Relaxed surfaces of PbSc2Se4 (Pnma)

Miller indices refer to the conventional cell with roughly a = 12.2 Å, b = 3.9 Å, c = 14.2 Å. A slab's termination, or an adsorbate's site, needn't be the most stable one. Unless it was free, the lattice is the bulk crystal's, which may come from another functional.

A (100) slab (4 Pb, 8 Sc and 16 Se atoms), relaxed in r2SCAN+rVV10 with the first 10 atoms held:
28
Lattice="3.907 0 0 0 14.2427 0 0 0 27.0597" pbc="T T F"
Sc 2.93 1.322 11.491
Se 2.93 6.094 11.585
Se 0.977 13.775 11.977
Se 0.977 9.357 12.942
Pb 2.93 11.726 13.479
Pb 0.977 4.604 13.581
Se 2.93 2.235 14.118
Se 2.93 6.653 15.083
Se 0.977 13.216 15.475
Sc 0.977 8.444 15.568
Pb 0.977 2.724 8
Se 2.93 4.893 7.985
Se 2.93 0.36 8.854
Se 0.977 8.205 9.258
Sc 0.977 12.876 9.602
Sc 0.977 5.708 9.771
Se 2.93 11.204 10.033
Se 0.977 3.041 10.842
Sc 2.93 8.7 10.972
Sc 0.977 1.579 16.088
Se 2.93 10.163 16.218
Se 0.977 4.083 17.027
Sc 2.93 12.829 17.289
Sc 2.93 5.755 17.458
Se 2.93 1.084 17.802
Se 0.977 7.482 18.206
Pb 2.93 9.846 19.06
Se 0.977 12.015 19.074
